Relaxed structures from a DFT study of an O vacancy near the interface of amorphous HfO2 on amorphous Al2O3

They can include metastable forms and reference structures, such as a clean host or a free molecule. Learned potentials proposed many of the starting structures, and made any amorphous part.

A reaction's end (Al52H2Hf40O157), relaxed in r2SCAN:
251
Lattice="11 0 0 0 11 0 0 0 23.3476" pbc="T T T"
Al 3.305 7.175 0.011
O 0.763 4.529 0.142
Hf 0.057 6.569 0.233
Hf 1.198 9.51 0.347
Hf 4.709 2.339 0.45
O 2.431 0.178 0.54
O 9.686 3.094 0.512
O 3.768 5.468 0.515
O 7.112 7.262 0.651
Hf 8.184 1.852 0.813
Hf 4.525 10.003 0.95
O 10.063 8.248 1.146
Hf 8.07 8.956 1.091
O 1.75 7.607 1.164
O 4.427 7.849 1.307
O 8.601 10.986 1.467
O 7.503 4.985 1.593
O 0.999 1.946 1.683
Hf 5.377 5.85 1.835
O 6.316 9.841 1.802
O 4.418 1.197 2.018
O 5.09 3.789 1.954
O 10.218 5.679 2.023
Hf 0.08 3.783 2.136
O 0.913 9.83 2.371
O 7.082 1.777 2.624
O 3.47 9.962 2.645
Hf 2.373 0.742 2.763
O 1.671 4.409 3.003
Hf 2.915 8.032 3.069
Hf 10.691 8.28 3.137
O 8.441 9.029 3.167
Hf 8.437 5.266 3.342
O 3.926 6.312 3.304
Hf 7.376 10.895 3.378
O 9.551 3.487 3.518
O 6.597 6.467 3.502
Hf 5.292 2.639 3.66
O 1.227 7.148 3.696
O 3.487 1.84 4.146
O 9.429 6.957 4.19
O 7.092 3.974 4.34
O 1.278 0.842 4.444
O 8.977 0.541 4.464
O 4.505 4.247 4.58
Hf 2.599 5.186 4.557
Hf 7.463 7.946 4.736
O 6.377 9.757 4.761
Hf 8.388 2.493 5.023
O 3.219 8.55 4.963
O 10.786 9.119 4.967
O 6.46 1.556 5.134
Hf 10.781 0.078 5.456
O 1.926 3.519 5.53
Hf 5.71 5.564 5.602
O 7.748 6.047 5.737
O 5.767 7.597 5.883
O 4.207 0.265 6.043
O 1.312 6.043 6.028
Hf 2.657 1.629 6.121
O 10.278 2.058 6.138
O 10.037 5.078 6.115
Hf 10.499 7.179 6.104
Hf 4.625 9.284 6.075
O 8.587 8.589 6.238
O 3.799 5.909 6.388
O 1.403 0.005 6.831
O 8.1 3.152 6.895
Hf 0.659 4.141 6.949
O 4.361 2.84 6.978
Hf 5.637 1.262 7.21
O 0.9 8.171 7.33
Hf 8.391 5.091 7.447
O 9.885 10.6 7.396
O 7.714 0.801 7.492
O 6.264 5.021 7.49
Hf 2.584 6.936 7.62
Hf 7.89 9.812 7.592
O 5.855 10.136 7.729
O 1.581 2.453 7.792
O 9.553 6.898 7.876
O 3.666 8.703 7.889
Hf 9.433 1.726 8.023
Hf 0.641 9.905 8.349
O 10.111 3.753 8.353
O 1.46 5.357 8.398
O 3.76 0.795 8.523
Hf 4.894 4.064 8.652
O 5.939 2.355 8.99
O 4.012 5.938 9.176
O 10.99 0.795 9.341
O 8.358 9.21 9.383
O 8.395 5.4 9.532
Hf 4.272 10.068 9.484
Hf 2.137 1.644 9.583
O 3.184 3.484 9.686
O 2.078 10.324 9.74
O 8.879 2.144 9.927
Hf 9.395 7.318 9.873
O 10.97 8.637 9.928
O 5.747 8.485 9.981
O 2.238 7.275 10.107
Hf 9.693 3.994 10.306
Hf 2.169 5.187 10.261
O 5.839 0.024 10.492
O 0.813 3.688 10.491
O 5.545 4.179 10.729
Hf 4.449 7.219 10.759
Hf 5.459 2.096 11
O 10.531 5.959 10.951
O 3.602 1.282 11.1
Hf 7.19 9.627 11.081
Hf 10.176 0.831 11.275
H 7.705 4.391 11.319
O 3.614 9.023 11.254
Hf 1.504 8.901 11.367
O 8.249 7.741 11.478
O 1.208 1.419 11.593
O 8.338 0.14 11.795
H 8.009 3.873 11.781
O 10.067 2.802 12.023
O 3.347 5.755 12.02
O 5.842 6.484 12.103
O 10.975 10.094 12.116
Al 0.824 3.125 12.215
O 6.72 2.027 12.533
Al 5.145 4.761 12.491
Al 2.76 1.176 12.68
Al 10.748 6.145 12.709
O 1.112 7.361 12.798
Al 7.287 7.199 12.905
O 0.751 4.739 13.046
O 6.763 9.047 12.988
O 2.123 10.454 13.25
Al 8.157 1.303 13.331
O 2.126 2.777 13.4
O 9.039 5.962 13.358
O 4.316 0.599 13.521
O 9.901 0.818 13.631
Al 2.697 6.576 13.57
O 6.6 4.57 13.858
Al 0.348 10.68 13.886
Al 5.563 1.785 13.957
O 3.536 8.143 13.952
Al 8.302 4.535 14.217
Al 3.636 10.014 14.217
O 8.664 2.826 14.282
O 4.44 5.766 14.367
O 6.966 0.548 14.477
Al 6.79 9.802 14.602
Al 1.555 4.056 14.662
O 6.787 7.209 14.716
Al 10.252 2.126 14.943
Al 4.91 7.479 14.947
O 0.842 1.145 15.012
O 2.004 5.808 15.052
Al 5.371 4.47 15.153
O 10.766 9.626 15.183
O 10.856 3.83 15.344
O 5.177 9.437 15.265
O 5.279 2.684 15.515
O 8.15 9.225 15.606
O 3.186 10.875 15.739
O 8.435 5.177 15.89
Al 8.159 7.39 15.917
Al 2.238 1.354 16.033
O 2.44 3.2 15.985
O 9.943 7.092 16.141
O 9.597 1.218 16.308
Al 9.278 10.42 16.371
Al 10.265 5.197 16.458
Al 0.045 8.456 16.474
O 4.263 7.235 16.599
Al 2.341 6.273 16.784
O 5.843 4.893 16.888
Al 4.332 10.294 17.012
O 1.623 7.933 17.115
Al 5.554 2.295 17.252
O 0.757 5.538 17.336
Al 7.598 4.684 17.389
O 7.264 2.858 17.459
O 7.323 7.173 17.479
O 5.395 0.615 17.592
Al 8.539 1.661 17.608
O 10.334 9.686 17.619
O 8.014 10.992 17.644
O 2.566 1.547 17.74
Al 2.578 3.38 17.776
Al 5.557 7.56 17.764
O 3.2 5.155 17.909
O 9.649 4.409 17.988
O 5.452 9.258 17.977
O 2.924 10.078 18.17
O 4.437 3.14 18.439
Al 4.905 4.95 18.469
Al 6.71 10.353 18.628
Al 2.096 8.66 18.668
O 1.199 3.522 18.93
Al 0.212 5.018 19.007
O 7.641 5.169 19.102
Al 2.693 0.509 19.245
O 9.189 2.064 19.166
O 5.299 6.567 19.16
Al 10.683 10.38 19.224
Al 7.964 7.061 19.276
O 0.857 0.643 19.514
O 9.672 7.024 19.521
O 7.528 8.939 19.472
Al 8.85 3.871 19.608
O 0.688 9.01 19.674
O 1.095 6.278 19.946
O 3.06 7.929 19.919
O 6.698 0.461 20.126
Al 0.997 2.299 20.198
O 2.751 1.986 20.303
O 5.359 4.447 20.283
Al 3.973 3.215 20.407
O 9.459 10.777 20.402
Al 8.278 1.285 20.54
Al 10.989 7.59 20.457
O 3.801 10.652 20.511
O 10.307 4.255 20.555
Al 2.679 6.327 20.762
O 7.853 3.062 20.861
Al 5.724 6.115 20.982
O 7.233 7.049 21.001
O 2.973 4.548 21.108
Al 3.976 8.9 21.134
Al 7.221 8.795 21.193
Al 5.281 0.341 21.276
O 5.071 2.272 21.44
Al 6.4 3.513 21.646
O 5.637 9.411 21.61
O 4.317 6.988 21.703
O 0.488 2.418 21.911
Al 9.551 10.635 22.149
O 0.078 8.117 22.17
O 8.5 1.033 22.315
Al 10.393 3.883 22.353
O 6.409 5.128 22.409
O 1.939 6.365 22.413
O 8.377 9.329 22.438
O 9.448 5.559 22.722
O 3.1 8.982 22.764
Al 2.513 4.585 22.893
O 0.086 10.97 22.903
O 5.175 0.442 23.052
O 2.834 2.824 23.232
Al 1.361 1.565 23.289
O 6.646 2.753 23.302
Al 7.788 5.75 23.339

A reaction's end (Al52H2Hf40O157), relaxed in r2SCAN:
251
Lattice="11 0 0 0 11 0 0 0 23.3476" pbc="T T T"
Al 3.324 7.162 0.04
O 0.771 4.516 0.148
Hf 0.07 6.56 0.23
Hf 4.709 2.287 0.449
Hf 1.192 9.506 0.358
O 2.423 0.171 0.531
O 9.682 3.098 0.518
O 3.771 5.452 0.539
O 7.135 7.261 0.625
Hf 8.181 1.85 0.801
Hf 4.534 9.99 0.988
O 10.082 8.239 1.133
Hf 8.097 8.948 1.082
O 1.724 7.603 1.231
O 4.438 7.812 1.347
O 8.6 10.981 1.425
O 7.513 4.983 1.597
O 0.99 1.944 1.667
Hf 5.407 5.806 1.829
O 6.33 9.806 1.808
O 5.088 3.743 1.946
O 4.43 1.116 2.006
O 10.252 5.685 2.029
Hf 0.098 3.776 2.146
O 0.875 9.871 2.355
O 7.075 1.76 2.592
Hf 2.339 0.702 2.738
O 3.437 9.911 2.661
O 1.68 4.392 3.05
Hf 2.979 7.966 3.124
Hf 10.76 8.231 3.114
O 8.491 9.036 3.147
Hf 8.474 5.277 3.362
O 4.006 6.266 3.377
Hf 7.382 10.887 3.361
O 9.566 3.489 3.519
O 6.641 6.499 3.46
Hf 5.284 2.602 3.663
O 1.284 7.093 3.794
O 3.443 1.828 4.089
O 9.51 6.969 4.176
O 7.085 3.959 4.293
O 8.995 0.517 4.42
O 1.259 0.814 4.421
O 4.498 4.212 4.565
Hf 2.596 5.128 4.62
Hf 7.567 7.971 4.731
O 6.419 9.745 4.75
Hf 8.417 2.463 5.002
O 3.302 8.451 5.008
O 10.853 9.081 4.952
O 6.478 1.529 5.092
Hf 10.767 0.045 5.446
Hf 5.8 5.589 5.399
O 1.875 3.519 5.606
O 7.869 6 5.574
O 5.864 7.571 5.872
O 4.188 0.193 6.007
Hf 2.62 1.556 6.049
O 10.299 1.993 6.109
O 10.219 5.099 6.147
Hf 10.675 7.168 6.096
Hf 4.699 9.252 6.099
O 1.467 6.052 6.207
O 8.629 8.602 6.254
O 3.968 5.723 6.57
O 4.29 2.705 6.685
O 8.231 3.192 6.83
O 1.42 10.947 6.798
Hf 5.652 1.24 7.19
Hf 0.783 4.154 7.188
O 6.377 4.918 7.22
O 7.76 0.852 7.403
Hf 8.488 5.125 7.361
O 1.021 8.182 7.399
O 9.927 10.614 7.394
Hf 7.948 9.87 7.577
O 5.916 10.158 7.695
O 1.627 2.378 7.827
O 9.689 6.916 7.844
Hf 2.652 6.955 7.787
O 3.799 8.678 7.948
Hf 9.475 1.813 8.017
Hf 4.681 4.202 7.992
O 2.125 5.047 8.444
Hf 0.649 9.95 8.356
O 3.861 0.813 8.523
O 10.081 3.825 8.496
O 5.968 2.616 8.711
O 10.997 0.851 9.349
O 8.171 5.589 9.372
O 4.574 5.772 9.415
O 8.432 9.33 9.384
O 3.716 3.237 9.534
Hf 4.308 10.148 9.514
Hf 2.197 1.698 9.671
O 2.083 10.405 9.739
Hf 9.373 7.303 9.843
O 8.743 2.045 9.893
O 2.514 7.079 9.942
O 0.065 8.569 9.923
O 5.801 8.65 10.015
O 5.885 0.197 10.397
O 1.453 3.582 10.542
Hf 8.903 4.009 10.477
Hf 2.899 4.91 10.462
Hf 5.438 2.323 10.721
H 7.023 3.672 10.749
Hf 4.549 7.343 10.753
O 10.199 5.857 10.977
Hf 7.243 9.768 11.052
Hf 10.142 0.956 11.235
O 3.629 1.313 11.191
O 3.568 9.074 11.245
O 8.268 7.892 11.43
Hf 1.442 9.013 11.373
O 1.157 1.415 11.693
O 4.566 3.984 11.71
O 8.271 0.317 11.81
O 10.139 2.942 11.799
O 5.927 6.633 12.142
O 10.901 10.144 12.071
Al 0.855 3.246 12.15
H 8.296 4.504 12.232
O 3.374 6.107 12.198
O 6.386 2.031 12.625
Al 2.688 1.214 12.714
Al 10.591 6.192 12.654
O 0.936 7.457 12.731
Al 5.085 5.226 12.828
Al 7.396 7.37 12.913
O 6.815 9.159 12.973
O 0.674 4.838 13.051
O 2.053 10.43 13.233
Al 8.028 1.386 13.29
O 2.179 2.918 13.364
O 8.942 6.333 13.518
O 9.854 0.915 13.57
Al 2.409 6.768 13.563
O 4.147 0.67 13.692
Al 0.274 10.74 13.837
O 6.449 4.547 13.889
Al 8.21 4.59 13.96
Al 5.569 1.565 14.118
O 3.401 8.175 14.07
O 8.593 2.874 14.224
Al 3.513 10.029 14.282
O 6.976 0.503 14.535
O 4.452 5.718 14.494
Al 1.52 4.102 14.649
Al 6.777 9.733 14.646
O 6.682 7.322 14.72
O 0.826 1.207 14.93
Al 10.188 2.174 14.889
Al 4.826 7.508 14.995
O 1.959 5.869 15.053
O 10.737 9.67 15.161
O 10.822 3.85 15.31
Al 5.429 4.489 15.319
O 5.112 9.483 15.264
O 5.22 2.701 15.501
O 8.156 9.185 15.621
O 8.366 5.209 15.788
O 3.046 10.816 15.816
Al 8.159 7.304 15.852
Al 2.173 1.363 16.038
O 2.388 3.221 15.986
O 9.95 7.092 16.156
O 9.574 1.236 16.262
Al 9.262 10.427 16.34
Al 10.229 5.212 16.405
Al 0.023 8.482 16.459
O 4.244 7.253 16.65
Al 2.296 6.28 16.805
O 5.854 4.903 16.978
Al 4.295 10.279 17.027
O 1.595 7.944 17.128
Al 5.518 2.302 17.266
O 0.717 5.527 17.332
O 7.235 2.858 17.419
Al 7.649 4.699 17.38
O 5.348 0.621 17.54
O 7.339 7.131 17.465
O 7.999 -0.001 17.614
Al 8.518 1.671 17.571
O 10.327 9.716 17.6
O 2.518 1.558 17.744
Al 2.531 3.393 17.78
Al 5.58 7.55 17.777
O 9.563 4.409 17.919
O 3.182 5.16 17.912
O 5.469 9.257 17.969
O 2.925 10.07 18.223
O 4.41 3.144 18.452
Al 4.884 4.955 18.518
Al 6.741 10.319 18.622
Al 2.079 8.656 18.687
O 1.145 3.542 18.926
Al 0.157 5.057 19.009
O 9.162 2.063 19.137
O 7.622 5.153 19.12
O 5.292 6.577 19.185
Al 10.665 10.386 19.213
Al 2.667 0.515 19.261
Al 7.986 7.024 19.265
O 0.832 0.647 19.523
O 9.707 6.927 19.493
O 7.575 8.91 19.452
Al 8.814 3.853 19.602
O 0.649 9.001 19.664
O 1.101 6.265 19.966
O 3.034 7.931 19.953
O 6.686 0.441 20.098
Al 0.963 2.314 20.188
O 2.717 2 20.3
O 5.334 4.447 20.305
Al 3.951 3.208 20.424
O 9.438 10.779 20.387
Al 8.26 1.276 20.519
O 10.271 4.239 20.541
Al 10.986 7.573 20.455
O 3.764 10.658 20.55
O 7.814 3.039 20.839
Al 2.678 6.325 20.791
Al 5.735 6.119 20.995
O 7.257 7.036 20.992
O 2.959 4.543 21.128
Al 7.239 8.781 21.176
Al 3.966 8.899 21.153
Al 5.277 0.318 21.267
O 5.056 2.251 21.437
O 5.646 9.393 21.549
Al 6.381 3.503 21.65
O 4.321 6.978 21.723
O 0.475 2.422 21.909
Al 9.546 10.645 22.138
O 0.083 8.098 22.161
O 8.498 1.043 22.294
Al 10.387 3.88 22.355
O 6.42 5.121 22.413
O 1.952 6.369 22.449
O 8.387 9.326 22.421
O 9.462 5.549 22.72
O 3.117 8.962 22.805
Al 2.521 4.569 22.913
O 0.092 10.961 22.88
O 5.19 0.397 23.045
O 2.84 2.805 23.234
Al 1.353 1.557 23.275
O 6.632 2.739 23.293
Al 7.803 5.741 23.342

A reaction's end (Al52H2Hf40O157), relaxed in r2SCAN:
251
Lattice="11 0 0 0 11 0 0 0 23.3476" pbc="T T T"
O 0.795 4.506 0.141
Hf 0.094 6.543 0.236
Hf 1.231 9.484 0.318
Hf 4.731 2.309 0.442
O 2.458 0.154 0.521
O 9.707 3.074 0.497
O 3.804 5.438 0.509
O 7.153 7.249 0.631
Hf 8.2 1.845 0.796
Hf 4.548 9.984 0.937
O 1.791 7.593 1.147
O 10.086 8.218 1.139
Hf 8.102 8.936 1.058
O 4.461 7.816 1.307
O 8.627 10.983 1.46
O 7.516 4.962 1.562
O 1.021 1.921 1.671
Hf 5.393 5.822 1.838
O 6.347 9.82 1.77
O 4.429 1.168 2.011
O 5.101 3.765 1.962
O 10.23 5.637 2.009
Hf 0.101 3.755 2.138
O 0.932 9.822 2.345
O 7.086 1.76 2.621
O 3.489 9.932 2.628
Hf 2.376 0.707 2.748
O 1.678 4.391 3.024
Hf 2.922 7.998 3.036
Hf 10.697 8.296 3.135
O 8.461 9.019 3.146
Hf 8.456 5.245 3.301
O 3.937 6.285 3.319
Hf 7.408 10.878 3.337
O 9.563 3.461 3.51
O 6.624 6.45 3.475
Hf 5.288 2.626 3.666
O 1.22 7.14 3.666
O 3.478 1.822 4.133
O 9.422 6.94 4.171
O 7.111 3.977 4.332
O 1.26 0.846 4.43
O 8.956 0.552 4.493
O 4.501 4.221 4.61
Hf 2.589 5.183 4.585
Hf 7.454 7.931 4.707
O 6.372 9.761 4.713
O 3.186 8.553 4.926
O 10.777 9.143 4.947
Hf 8.384 2.508 5.043
O 6.435 1.588 5.18
Hf 10.765 0.089 5.464
O 1.902 3.52 5.554
Hf 5.682 5.566 5.625
O 7.716 6.077 5.779
O 5.734 7.598 5.82
O 1.268 6.052 6.018
Hf 4.612 9.284 6.001
O 4.162 0.268 6.066
Hf 2.608 1.624 6.089
O 10.006 5.058 6.117
Hf 10.451 7.167 6.088
O 10.28 2.084 6.181
O 8.59 8.592 6.197
O 3.775 5.902 6.428
O 1.392 0.005 6.827
O 8.091 3.156 6.916
O 4.306 2.808 7.009
Hf 0.614 4.113 6.977
Hf 5.625 1.237 7.193
O 0.847 8.208 7.295
O 9.871 10.632 7.385
O 7.696 0.82 7.538
O 6.224 4.981 7.494
Hf 8.369 5.097 7.466
Hf 7.889 9.832 7.539
Hf 2.478 6.966 7.615
O 5.852 10.106 7.661
O 1.568 2.414 7.82
O 3.655 8.692 7.805
O 9.547 6.892 7.868
Hf 9.408 1.778 8.074
O 10.064 3.801 8.429
O 1.521 5.287 8.354
Hf 0.593 9.93 8.357
O 3.822 0.765 8.639
Hf 4.84 4.011 8.623
O 5.961 2.36 8.959
O 4.136 5.887 9.332
O 8.352 9.259 9.325
O 10.965 0.812 9.368
Hf 4.232 9.898 9.4
O 8.312 5.448 9.52
Hf 2.184 1.622 9.588
O 3.141 3.483 9.672
O 2.076 10.323 9.733
O 2.121 7.282 9.842
Hf 9.352 7.335 9.869
O 10.924 8.657 9.902
O 8.857 2.185 9.998
O 5.752 8.453 9.979
Hf 2.209 5.244 10.258
Hf 9.586 4.079 10.441
O 5.794 10.95 10.389
O 0.724 3.916 10.577
Hf 5.543 1.884 10.912
O 5.505 3.964 10.872
Hf 4.563 7.12 10.887
Hf 7.202 9.638 11.022
O 3.659 1.46 11.235
O 10.249 6.051 11.16
O 3.584 8.905 11.192
Hf 10.168 0.905 11.304
Hf 1.459 8.862 11.323
O 8.206 7.867 11.401
O 1.224 1.526 11.579
H 7.984 4.278 11.703
O 8.236 0.259 11.764
O 3.157 6.014 11.976
O 10.967 10.136 12.041
O 10.102 2.81 12.126
Al 6.462 4.722 12.092
O 6.132 6.46 12.063
Al 0.834 3.283 12.246
Al 2.681 1.224 12.73
O 6.465 2.018 12.723
O 0.975 7.481 12.819
Al 10.531 6.285 12.921
O 6.732 9.147 12.947
Al 7.413 7.44 12.971
O 0.779 4.914 13.128
H 9.469 4.824 13.215
O 2.107 10.424 13.173
O 2.221 2.934 13.347
Al 8.09 1.174 13.376
Al 2.493 6.62 13.54
O 4.193 0.644 13.642
O 9.855 0.703 13.643
O 8.984 7.008 13.769
Al 0.341 10.611 13.837
O 6.718 4.522 13.854
O 3.451 8.123 13.976
Al 5.611 1.458 14.207
Al 3.538 9.981 14.246
Al 8.428 4.286 14.259
O 8.572 2.583 14.432
O 4.434 5.718 14.441
O 6.969 0.351 14.545
Al 1.567 4.112 14.681
O 6.638 7.418 14.738
Al 6.764 9.564 14.698
O 0.911 1.166 14.836
Al 10.276 2.033 14.918
Al 4.793 7.4 14.958
Al 5.447 4.523 15.134
O 1.997 5.858 15.105
O 10.853 9.605 15.208
O 10.845 3.769 15.319
O 5.075 9.483 15.273
O 5.298 2.717 15.431
Al 8.361 7.277 15.628
O 8.235 9.163 15.621
O 8.501 5.168 15.802
O 3.061 10.804 15.771
Al 2.206 1.337 16.027
O 2.428 3.187 15.979
O 10.087 7.02 16.209
O 9.763 1.16 16.362
Al 9.331 10.373 16.378
Al 10.348 5.174 16.462
Al 0.11 8.426 16.505
O 4.264 7.229 16.65
Al 2.409 6.27 16.825
O 5.888 4.876 16.872
Al 4.356 10.261 16.956
Al 5.609 2.333 17.211
O 1.67 7.907 17.169
O 5.399 0.636 17.443
O 7.33 2.887 17.391
Al 7.664 4.815 17.371
O 0.845 5.45 17.355
O 7.454 7.021 17.374
O 8.049 0.008 17.595
Al 8.6 1.675 17.56
O 10.373 9.646 17.64
O 2.548 1.537 17.731
Al 5.688 7.526 17.686
Al 2.582 3.376 17.773
O 3.249 5.135 17.95
O 5.559 9.241 17.881
O 9.659 4.435 17.969
O 3.01 10.055 18.191
O 4.482 3.119 18.414
Al 4.959 4.942 18.463
Al 6.785 10.319 18.581
Al 2.162 8.651 18.689
O 1.215 3.498 18.951
Al 0.239 5.006 19.024
O 9.215 2.058 19.139
O 7.668 5.149 19.129
O 5.404 6.571 19.119
Al 2.736 0.492 19.233
Al 8.036 7.03 19.235
Al 10.729 10.353 19.228
O 7.596 8.901 19.414
O 0.901 0.612 19.529
O 9.739 6.991 19.521
Al 8.865 3.849 19.589
O 0.748 8.998 19.696
O 3.117 7.896 19.926
O 1.143 6.252 19.958
O 6.728 0.431 20.073
Al 1.04 2.267 20.198
O 2.796 1.966 20.288
O 5.378 4.444 20.263
Al 4.012 3.199 20.382
O 9.487 10.768 20.385
Al 8.301 1.27 20.506
O 10.315 4.242 20.549
Al 0.047 7.569 20.46
O 3.834 10.632 20.517
O 7.869 3.031 20.839
Al 2.732 6.293 20.757
Al 5.795 6.112 20.943
O 7.305 7.043 20.983
O 3.009 4.515 21.109
Al 7.285 8.783 21.146
Al 4.034 8.877 21.124
Al 5.322 0.32 21.253
O 5.111 2.252 21.416
Al 6.426 3.499 21.629
O 5.7 9.395 21.569
O 4.379 6.96 21.695
O 0.518 2.402 21.903
Al 9.579 10.639 22.133
O 0.131 8.099 22.176
O 8.509 1.021 22.297
Al 10.422 3.869 22.341
O 6.461 5.115 22.37
O 1.986 6.341 22.409
O 8.424 9.318 22.413
O 9.489 5.548 22.716
O 3.157 8.959 22.757
Al 2.545 4.558 22.885
O 0.114 10.956 22.892
O 5.206 0.42 23.035
O 2.861 2.797 23.228
Al 1.386 1.543 23.277
O 6.66 2.748 23.295
Al 7.821 5.74 23.312
Al 3.357 7.148 23.34
